Relaxed surfaces of MgCd3Te4 (P-43m)

Miller indices refer to the conventional cell with roughly a = 6.5 Å. A slab's termination, or an adsorbate's site, needn't be the most stable one. Unless it was free, the lattice is the bulk crystal's, which may come from another functional.

A (100) slab (6 Cd, 2 Mg and 8 Te atoms), relaxed in r2SCAN+rVV10:
16
Lattice="6.496 0 0 0 6.496 0 0 0 27.372" pbc="T T F"
Cd 3.248 0 8.723
Te 5.133 1.842 8.764
Te 1.363 4.654 8.764
Mg 0 0 10.421
Cd 3.248 3.248 10.41
Te 1.657 1.559 12.047
Te 4.839 4.937 12.047
Cd 0 3.248 13.579
Cd 3.248 0 13.793
Te 4.937 1.657 15.325
Te 1.559 4.839 15.325
Mg 0 0 16.951
Cd 3.248 3.248 16.962
Te 1.842 1.363 18.608
Cd 0 3.248 18.649
Te 4.654 5.133 18.608

A (210) slab (12 Cd, 4 Mg and 16 Te atoms), relaxed in r2SCAN+rVV10 with the first 14 atoms held:
32
Lattice="6.496 0 0 0 14.5255 0 0 0 27.453" pbc="T T F"
Cd 3.248 4.358 11.548
Mg 0 11.62 11.548
Te 1.606 6.528 12.298
Te 4.89 13.775 12.266
Cd 0 1.453 13
Cd 3.248 8.715 13
Te 4.89 3.656 13.735
Te 1.606 10.902 13.702
Mg 0 5.81 14.453
Cd 3.248 13.073 14.453
Te 1.606 0.718 15.203
Te 4.89 7.965 15.171
Cd 3.248 2.905 15.905
Cd 0 10.168 15.905
Te 4.573 0.969 7.821
Cd 6.431 13.774 8.586
Te 4.59 5.264 9.225
Mg 5.878 2.908 9.29
Te 1.769 12.053 9.38
Cd 3.169 14.397 10.091
Cd 5.949 7.207 10.659
Te 4.696 9.636 10.743
Te 1.577 2.159 10.776
Te 1.418 4.924 16.693
Te 4.861 12.396 16.66
Cd 2.709 7.332 16.776
Mg 6.411 0.122 17.36
Te 5.07 2.456 18.079
Cd 2.63 11.647 18.144
Te 1.341 9.257 18.23
Cd 3.186 0.795 18.874
Te 1.291 13.627 19.61

A (331) slab (21 Cd, 7 Mg and 28 Te atoms), relaxed in r2SCAN+rVV10 with the first 24 atoms held:
56
Lattice="9.1867 0 0 4.5934 20.022 0 0 0 23.7233" pbc="T T F"
Te 2.322 3.706 10.204
Te 6.865 3.706 10.204
Te 4.593 13.676 10.22
Te 9.187 13.688 10.171
Mg 4.593 5.269 10.572
Cd 9.187 5.269 10.572
Cd 6.89 15.28 10.572
Cd 11.483 15.28 10.572
Te 2.322 10.029 11.694
Te 6.865 10.029 11.694
Te 4.593 19.999 11.711
Te 9.187 20.01 11.661
Cd 2.297 1.581 12.062
Cd 6.89 1.581 12.062
Mg 4.593 11.592 12.062
Cd 9.187 11.592 12.062
Te 4.593 6.311 13.151
Te 9.187 6.299 13.201
Te 6.865 16.351 13.184
Te 11.509 16.351 13.184
Cd 2.297 7.903 13.553
Cd 6.89 7.903 13.553
Mg 4.593 17.914 13.553
Cd 9.187 17.914 13.553
Te 9.187 0.825 7.028
Te 4.593 0.771 7.094
Te 6.914 10.845 7.055
Te 11.459 10.845 7.055
Cd 2.292 1.853 8.094
Cd 6.895 1.853 8.094
Cd 4.593 11.866 8.058
Mg 9.187 11.903 8.052
Te 9.187 7.177 8.587
Te 6.918 17.241 8.644
Te 11.456 17.241 8.644
Te 4.593 7.199 8.679
Cd 2.287 8.732 8.946
Cd 6.9 8.732 8.946
Cd 4.593 18.744 8.94
Mg 9.187 18.752 9.002
Mg 9.187 3.918 14.398
Cd 6.882 13.968 14.443
Cd 11.492 13.968 14.443
Cd 4.593 3.951 14.455
Te 4.593 12.474 14.816
Te 2.28 2.524 14.883
Te 6.907 2.524 14.883
Te 9.187 12.532 14.9
Mg 9.187 9.932 15.818
Cd 4.593 9.871 15.884
Cd 6.897 19.932 15.851
Cd 11.477 19.932 15.851
Te 2.258 8.533 16.343
Te 6.928 8.533 16.343
Te 4.593 18.518 16.29
Te 9.187 18.52 16.347

A (110) slab (18 Cd, 6 Mg and 24 Te atoms), relaxed in r2SCAN+rVV10:
48
Lattice="9.1867 0 0 0 12.992 0 0 0 28.2112" pbc="T T F"
Te 0 11.458 6.96
Te 4.593 11.484 7.069
Cd 2.28 10.286 7.875
Cd 6.907 10.286 7.875
Te 2.326 1.728 9.212
Te 6.861 1.728 9.212
Mg 4.593 0.143 9.349
Cd 0 0.173 9.268
Te 2.307 7.979 9.505
Te 6.88 7.979 9.505
Mg 4.593 6.664 10.213
Cd 0 6.665 10.296
Te 4.593 11.34 11.621
Te 0 11.356 11.615
Cd 2.301 2.917 11.666
Cd 6.885 2.917 11.666
Cd 2.286 9.726 11.873
Cd 6.901 9.726 11.873
Te 4.593 4.629 11.957
Te 0 4.609 12.064
Mg 0 12.837 13.956
Cd 4.593 12.834 13.998
Te 2.272 1.475 14.122
Te 6.915 1.475 14.122
Te 2.272 7.971 14.089
Te 6.915 7.971 14.089
Cd 4.593 6.338 14.213
Mg 0 6.341 14.255
Te 0 11.105 16.147
Cd 2.286 3.23 16.338
Cd 6.901 3.23 16.338
Te 4.593 11.125 16.254
Cd 2.301 9.413 16.545
Cd 6.885 9.413 16.545
Te 4.593 4.844 16.59
Te 0 4.86 16.596
Cd 0 0.169 17.915
Mg 4.593 0.168 17.998
Te 2.307 1.483 18.706
Te 6.88 1.483 18.706
Mg 4.593 6.639 18.862
Cd 0 6.669 18.944
Te 2.326 8.224 18.999
Te 6.861 8.224 18.999
Cd 2.28 3.79 20.336
Cd 6.907 3.79 20.336
Te 4.593 4.988 21.142
Te 0 4.962 21.251
